Relaxed structures from a DFT study of interstitial H in amorphous In-Ga-Zn oxide (In:Ga:Zn = 1:3:2)

They can include metastable forms and reference structures, such as a clean host or a free molecule. Learned potentials proposed many of the starting structures, and made any amorphous part.

A periodic cell (Ga36HIn12O96Zn24, charge -1), relaxed in r2SCAN:
169
Lattice="12.808 0 0 0 12.808 0 0 0 12.808" pbc="T T T"
Ga 4.879 7.898 0.005
O 0.577 2.899 0.138
Ga 1.814 7.937 0.179
O 1.582 9.757 0.179
Ga 4.823 4.796 0.329
O 10.574 1.702 0.4
O 7.817 12.514 0.511
In 1.556 1.002 0.771
O 7.867 2.268 0.847
O 4.791 9.582 0.805
O 9.778 4.464 0.91
O 10.358 7.76 0.856
Ga 8.171 10.816 0.955
O 5.136 0.376 1.152
O 5.043 6.468 1.212
O 12.102 10.587 1.392
O 2.666 12.038 1.417
In 10.979 12.447 1.378
Ga 6.879 0.859 1.569
O 5.431 3.56 1.566
O 7.868 7.178 1.661
Ga 9.92 2.759 1.821
Zn 9.447 6.074 1.812
Ga 0.516 3.567 1.913
O 2.354 7.758 1.953
Zn 0.997 11.194 2.098
O 0.091 0.258 2.177
O 2.1 2.57 2.156
O 9.564 10.866 2.185
In 10.896 9.178 2.343
O 7.117 10.332 2.379
Ga 6.358 6.779 2.541
Ga 4.067 12.501 2.519
O 0.861 5.212 2.579
Ga 5.398 9.686 2.612
O 10.064 0.88 2.842
O 11.694 3.096 2.775
Zn 2.635 6.071 2.867
In 3.92 3.039 2.959
Zn 6.976 3.486 2.964
O 12.328 7.926 3.223
Ga 1.31 8.444 3.304
O 7.042 0.948 3.357
O 8.856 3.162 3.365
O 5.698 8.142 3.543
O 4.481 11.006 3.479
O 3.887 4.998 3.697
O 1.337 10.189 3.719
O 3.827 1.025 3.786
O 6.8 5.505 3.832
O 9.695 6.23 3.784
H 9.589 7.206 3.785
In 12.066 1.154 3.895
Ga 8.357 10.438 3.855
O 9.628 9.031 4.059
In 12.601 6.078 4.155
Ga 8.765 1.163 4.253
O 5.548 3.119 4.396
Zn 10.473 3.75 4.518
O 1.736 7.082 4.514
O 1.002 1.923 4.825
O 8.781 12.04 4.906
O 12.046 12.036 4.877
Zn 5.852 1.312 5.016
Ga 5.261 4.888 5.026
Ga 2.54 1.043 5.196
O 10.489 1.822 5.236
Ga 8.199 5.737 5.166
O 7.032 10.197 5.206
Ga 0.732 11.063 5.257
O 12.033 4.639 5.45
O 2.286 12.045 5.473
Zn 6.103 8.533 5.633
O 4.142 8.879 5.601
In 4.052 10.878 5.646
Ga 10.056 8.381 5.791
O 7.721 1.464 5.859
O 9.312 4.49 5.915
O 8.357 7.43 5.98
Zn 10.507 11.699 5.95
O 5.477 12.455 6.042
Zn 0.499 3.284 6.105
Ga 7.264 11.823 6.15
In 2.938 7.293 6.248
O 6.77 4.814 6.303
O 4.37 5.75 6.418
O 3.55 1.639 6.612
O 0.472 9.91 6.633
Zn 7.891 3.188 6.705
O 9.898 10.017 6.715
Ga 12.339 8.258 6.77
Ga 10.666 1.721 7.053
O 0.942 7.087 7.163
O 1.89 3.93 7.259
Zn 10.541 4.888 7.439
O 12.39 2.166 7.469
O 10.448 0.004 7.607
O 6.332 7.99 7.551
Ga 4.193 0.224 7.726
O 3.774 11.238 7.84
Ga 8.07 7.293 7.949
O 7.638 11.414 7.916
O 9.656 2.964 8.002
O 9.909 6.643 7.954
In 5.618 5.096 8.098
Zn 0.974 5.374 8.097
O 3.295 7.94 8.174
Ga 2.717 2.678 8.287
Ga 9.087 10.372 8.306
O 12.01 8.674 8.6
Zn 0.289 10.399 8.591
O 5.627 0.707 8.742
O 7.028 3.211 8.688
O 12.042 4.682 8.684
Ga 4.976 7.991 8.801
O 2.898 0.936 8.947
O 4.298 3.536 8.891
O 7.391 5.955 9.05
Zn 1.587 7.923 9.125
O 8.862 8.702 9.112
Ga 12.392 2.928 9.165
Ga 10.561 7.754 9.254
O 0.043 12.128 9.326
Ga 11.123 12.744 9.352
Ga 5.587 2.365 9.492
Ga 8.622 2.625 9.474
Ga 3.446 10.457 9.509
Zn 7.077 12.454 9.477
O 1.761 9.748 9.682
O 10.034 11.189 9.68
O 4.973 6.361 9.781
O 1.294 2.759 9.92
O 1.505 6.112 9.891
O 4.944 9.449 9.897
O 8.542 0.859 10.023
O 11.36 1.647 10.125
In 1.617 0.319 10.435
Zn 3.269 6.003 10.736
Zn 12.64 5.67 10.778
Ga 6.842 6.222 10.81
O 11.039 6.911 10.773
O 3.35 11.62 11.044
O 6.313 11.739 11.11
O 8.774 3.3 11.18
Zn 6.365 9.867 11.164
O 5.85 1.994 11.264
O 11.442 4.305 11.371
Ga 9.992 10.53 11.397
O 8.569 6.205 11.632
O 11.53 9.562 11.563
Zn 2.178 3.225 11.662
O 6.423 7.928 11.744
In 4.787 0.28 11.782
Ga 9.742 4.79 11.849
O 6.123 4.863 11.839
Zn 11.785 2.481 11.931
O 3.309 7.611 11.948
O 2.909 1.39 11.952
In 8.952 0.994 12.053
O 0.508 12.632 12.133
Zn 7.023 3.248 12.237
O 3.244 4.694 12.226
O 8.468 9.777 12.232
Zn 0.103 10.76 12.231
O 10.272 12.102 12.238
Ga 11.558 7.851 12.261
O 0.346 7.017 12.472
Zn 8.361 7.81 12.718
Zn 3.237 10.659 12.793

A periodic cell (Ga36HIn12O96Zn24, charge -1), relaxed in HSE06:
169
Lattice="12.808 0 0 0 12.808 0 0 0 12.808" pbc="T T T"
Ga 4.876 7.888 0.018
O 0.578 2.886 0.134
Ga 1.808 7.937 0.186
O 1.579 9.751 0.181
Ga 4.83 4.785 0.339
O 10.56 1.709 0.405
O 7.803 12.491 0.522
In 1.54 0.991 0.768
O 7.823 2.241 0.777
O 4.788 9.572 0.81
O 9.775 4.473 0.918
O 10.357 7.769 0.869
Ga 8.178 10.806 0.968
O 5.123 0.354 1.138
O 5.042 6.458 1.218
O 12.092 10.582 1.415
O 2.651 12.039 1.425
In 10.969 12.436 1.402
Ga 6.857 0.857 1.542
O 5.414 3.548 1.579
O 7.849 7.173 1.657
Ga 9.973 2.785 1.827
Zn 9.434 6.083 1.822
Ga 0.534 3.558 1.904
O 2.341 7.76 1.957
O 2.109 2.558 2.141
Zn 0.986 11.201 2.115
O 0.077 0.258 2.172
O 9.564 10.848 2.199
In 10.901 9.166 2.355
O 7.123 10.315 2.386
Ga 4.057 12.5 2.514
O 0.876 5.203 2.563
Ga 6.352 6.771 2.55
Ga 5.4 9.683 2.611
O 11.717 3.086 2.758
O 10.082 0.87 2.857
Zn 2.643 6.073 2.863
In 3.914 3.034 2.965
Zn 6.969 3.439 2.985
O 12.328 7.909 3.234
O 7.046 1.019 3.322
O 8.878 3.159 3.343
Ga 1.305 8.438 3.309
O 5.681 8.137 3.537
O 4.486 11.008 3.469
O 3.877 4.983 3.699
O 1.314 10.179 3.723
O 3.814 1.021 3.777
O 6.79 5.502 3.844
O 9.657 6.225 3.793
H 9.565 7.196 3.806
In 12.07 1.156 3.893
Ga 8.364 10.422 3.855
In 12.639 6.065 4.142
O 9.64 9.024 4.064
Ga 8.77 1.18 4.239
O 5.523 3.115 4.413
Zn 10.461 3.76 4.542
O 1.744 7.082 4.515
O 1.004 1.911 4.814
O 8.753 12.039 4.899
O 12.05 12.046 4.88
Zn 5.882 1.309 5.019
Ga 5.254 4.887 5.022
Ga 2.535 1.028 5.187
O 10.503 1.827 5.234
Ga 8.19 5.739 5.183
O 7.053 10.159 5.207
Ga 0.724 11.06 5.258
O 12.053 4.631 5.403
O 2.284 12.031 5.458
Zn 6.079 8.528 5.637
O 4.128 8.901 5.602
In 4.047 10.892 5.636
O 7.739 1.508 5.825
Ga 10.056 8.382 5.796
O 9.306 4.5 5.938
Zn 10.495 11.714 5.936
O 8.373 7.424 6.001
O 5.498 12.431 6.008
Zn 0.507 3.279 6.094
Ga 7.26 11.769 6.149
In 2.942 7.304 6.244
O 6.757 4.824 6.307
O 4.372 5.772 6.403
O 3.513 1.606 6.623
O 0.465 9.912 6.629
Zn 7.887 3.201 6.721
O 9.914 10.026 6.713
Ga 12.344 8.258 6.782
Ga 10.675 1.724 7.048
O 0.949 7.089 7.158
O 1.884 3.923 7.267
O 12.397 2.162 7.458
Zn 10.503 4.88 7.503
O 10.466 0.011 7.608
O 6.329 7.989 7.553
Ga 4.186 0.228 7.737
O 3.773 11.251 7.838
O 7.664 11.417 7.914
O 9.673 2.952 8.016
O 9.897 6.639 7.989
Ga 8.07 7.307 7.96
In 5.61 5.123 8.086
Zn 0.974 5.376 8.104
O 3.303 7.942 8.159
Ga 2.723 2.682 8.296
Ga 9.12 10.391 8.307
O 12.012 8.679 8.603
Zn 0.311 10.401 8.584
O 5.674 0.727 8.652
O 7.057 3.216 8.687
O 12.049 4.667 8.691
O 4.323 3.541 8.836
Ga 4.975 7.989 8.801
O 2.958 0.959 9.002
Ga 12.419 2.917 9.15
O 7.367 5.978 9.053
Zn 1.601 7.92 9.113
O 8.877 8.723 9.101
Ga 10.563 7.768 9.257
O 0.081 12.144 9.304
Ga 11.164 12.75 9.339
Ga 5.597 2.362 9.436
Ga 8.636 2.619 9.484
Ga 3.454 10.462 9.504
Zn 7.077 12.471 9.468
O 1.778 9.747 9.667
O 10.058 11.209 9.692
O 4.959 6.361 9.773
O 1.315 2.761 9.907
O 1.501 6.119 9.896
O 4.944 9.451 9.883
O 8.53 0.87 10.065
O 11.388 1.647 10.116
In 1.639 0.309 10.441
Zn 12.629 5.687 10.787
Zn 3.264 6 10.751
Ga 6.838 6.225 10.817
O 11.038 6.936 10.778
O 3.356 11.616 11.045
O 6.287 11.753 11.09
O 5.799 1.996 11.211
O 8.773 3.324 11.169
Zn 6.349 9.877 11.159
O 11.433 4.325 11.393
Ga 9.989 10.546 11.408
O 8.567 6.214 11.631
O 11.514 9.572 11.584
Zn 2.187 3.205 11.674
O 6.408 7.929 11.745
In 4.776 0.287 11.773
Zn 11.769 2.496 11.931
Ga 9.731 4.795 11.861
O 6.123 4.875 11.852
O 2.9 1.369 11.967
O 3.305 7.602 11.968
In 8.939 0.985 12.085
O 0.52 12.621 12.121
Zn 7.003 3.231 12.167
O 3.26 4.677 12.225
O 8.468 9.784 12.236
Ga 11.547 7.861 12.27
Zn 0.097 10.755 12.254
O 10.255 12.1 12.28
O 0.335 7.033 12.482
Zn 8.345 7.813 12.72
Zn 3.227 10.659 12.803

A periodic cell (Ga36In12O96Zn24), relaxed in r2SCAN:
168
Lattice="12.808 0 0 0 12.808 0 0 0 12.808" pbc="T T T"
Ga 1.726 7.885 0.08
O 1.541 9.702 0.078
O 0.497 2.934 0.292
Ga 4.783 4.792 0.309
O 10.553 1.668 0.443
O 7.811 12.464 0.53
In 1.488 0.989 0.818
O 4.736 9.538 0.791
O 10.38 7.676 0.874
O 7.79 2.248 1.027
O 9.718 4.42 1.028
Ga 8.17 10.755 0.967
O 5.125 0.338 1.213
O 4.985 6.452 1.231
O 2.625 12.003 1.429
In 10.96 12.345 1.441
O 5.386 3.546 1.515
O 12.093 10.461 1.469
Ga 6.886 0.745 1.665
O 7.865 7.102 1.721
O 2.225 7.682 1.841
Ga 9.891 2.686 1.892
Ga 0.481 3.554 2.062
Zn 9.447 6.018 2.09
Zn 0.956 11.175 2.127
O 0.052 0.205 2.219
O 9.553 10.752 2.213
O 2.048 2.498 2.264
In 10.9 9.02 2.447
O 7.091 10.293 2.384
Ga 4.029 12.44 2.538
Ga 6.33 6.747 2.57
Ga 5.371 9.657 2.587
O 0.905 5.171 2.742
Zn 2.723 6.047 2.782
O 10.048 0.811 2.862
In 3.912 2.987 2.933
O 11.646 3.061 2.863
Zn 6.986 3.457 2.865
Ga 1.328 8.416 3.27
O 7.055 0.69 3.451
O 8.793 3.026 3.47
O 4.465 10.954 3.501
O 12.349 7.93 3.597
O 5.64 8.122 3.552
O 3.893 4.929 3.705
O 1.436 10.16 3.704
O 3.808 0.964 3.801
O 6.779 5.465 3.847
In 12.01 1.137 3.931
Ga 8.348 10.45 3.859
O 9.731 5.877 3.969
O 9.6 9.02 4.14
Ga 8.768 1.125 4.3
O 5.582 3.031 4.307
Zn 10.4 3.944 4.44
O 2.02 7.112 4.391
In 0.099 6.045 4.466
O 12.092 11.973 4.845
O 0.951 1.839 4.91
O 8.853 11.991 4.932
Zn 5.823 1.249 4.989
Ga 5.305 4.792 4.995
Ga 2.516 0.99 5.171
Ga 8.257 5.619 5.166
Ga 0.764 11 5.215
O 10.445 1.764 5.281
O 7.079 10.213 5.267
O 12.047 4.529 5.513
O 2.277 12.008 5.546
Zn 6.034 8.601 5.574
O 4.107 8.889 5.708
In 4.056 10.878 5.677
Ga 9.734 8.341 5.821
Zn 10.561 11.639 5.891
O 7.674 1.288 5.953
O 9.342 4.466 6.148
O 5.44 12.431 6.102
Zn 0.419 3.13 6.223
In 3.021 7.187 6.213
O 8.214 7.306 6.153
Ga 7.297 11.944 6.166
O 6.789 4.633 6.281
O 4.452 5.683 6.414
O 3.602 1.626 6.547
O 0.48 9.849 6.622
O 0.856 6.705 6.654
O 10.099 9.935 6.732
Zn 7.949 3.075 6.802
O 10.91 7.326 6.974
Ga 12.643 8.17 6.984
Ga 10.588 1.613 7.088
Zn 10.877 4.996 7.129
O 1.842 3.892 7.277
O 12.264 2.15 7.616
O 6.095 8.139 7.58
O 10.443 12.665 7.617
Ga 4.187 0.218 7.755
O 3.732 11.257 7.911
O 7.645 11.382 7.922
Ga 2.898 2.668 8.031
Ga 7.738 7.482 7.982
O 9.54 2.747 8.074
In 5.707 5.019 8.088
Zn 1.027 5.369 8.138
O 3.049 7.739 8.21
Ga 9.174 10.461 8.221
Zn 0.472 10.49 8.576
O 11.992 4.759 8.669
O 5.589 0.705 8.802
O 7.004 3.24 8.83
Ga 4.742 7.956 8.829
O 9.015 8.601 8.829
O 12.425 8.577 8.788
O 2.825 1.041 8.911
O 4.319 3.536 8.861
O 7.465 6.037 9.039
Ga 10.739 7.862 9.039
Ga 12.136 2.962 9.289
O 0.054 12.163 9.325
Ga 11.112 12.7 9.373
Zn 6.986 12.354 9.522
Ga 5.56 2.358 9.577
Ga 8.578 2.509 9.579
Zn 1.616 7.97 9.569
Ga 3.486 10.577 9.619
O 4.978 6.303 9.729
O 10.055 11.101 9.704
O 1.826 9.822 9.767
O 1.463 6.069 9.905
O 4.836 9.378 9.963
O 8.394 0.755 10.122
O 11.108 1.578 10.187
O 0.879 2.654 10.285
In 1.521 0.495 10.457
O 10.949 6.94 10.568
Zn 12.518 5.627 10.733
Zn 3.288 5.879 10.688
Ga 6.851 6.191 10.836
O 3.315 11.7 11.115
O 6.201 11.662 11.146
Zn 6.276 9.804 11.246
O 5.758 1.99 11.347
O 8.688 3.175 11.308
O 11.315 4.237 11.304
Ga 9.96 10.478 11.436
O 11.505 9.527 11.56
O 8.559 6.135 11.673
Zn 2.033 3.256 11.784
O 6.093 4.824 11.823
O 6.382 7.869 11.768
In 4.731 0.288 11.877
O 3.252 7.543 11.874
O 2.842 1.434 12.022
Zn 11.803 2.438 11.976
Ga 9.647 4.665 11.978
In 8.972 0.944 12.095
O 3.196 4.683 12.227
Ga 11.447 7.796 12.172
O 8.447 9.695 12.248
Zn 0.062 10.757 12.244
O 0.448 12.634 12.157
O 0.256 6.974 12.323
O 10.26 12.027 12.299
Zn 6.934 3.175 12.367
Zn 8.37 7.717 12.8
Ga 4.8 7.853 12.798
Zn 3.173 10.646 12.805
